Relaxed crystal structures

Zn2SnSiN4 (Pmn21), relaxed in HSE06:
{"group": "Pmn2_1", "cell": {"a": 6.342, "b": 5.637, "c": 5.25}, "sites": [["Zn", "4b", 0.2486, 0.1652, 0], ["Sn", "2a", 0, 0.3481, 0.5004], ["Si", "2a", 0, 0.6724, 0.0016], ["N", "2a", 0, 0.3778, 0.8923], ["N", "2a", 0, 0.6748, 0.3337], ["N", "4b", 0.2254, 0.821, 0.8901]]}
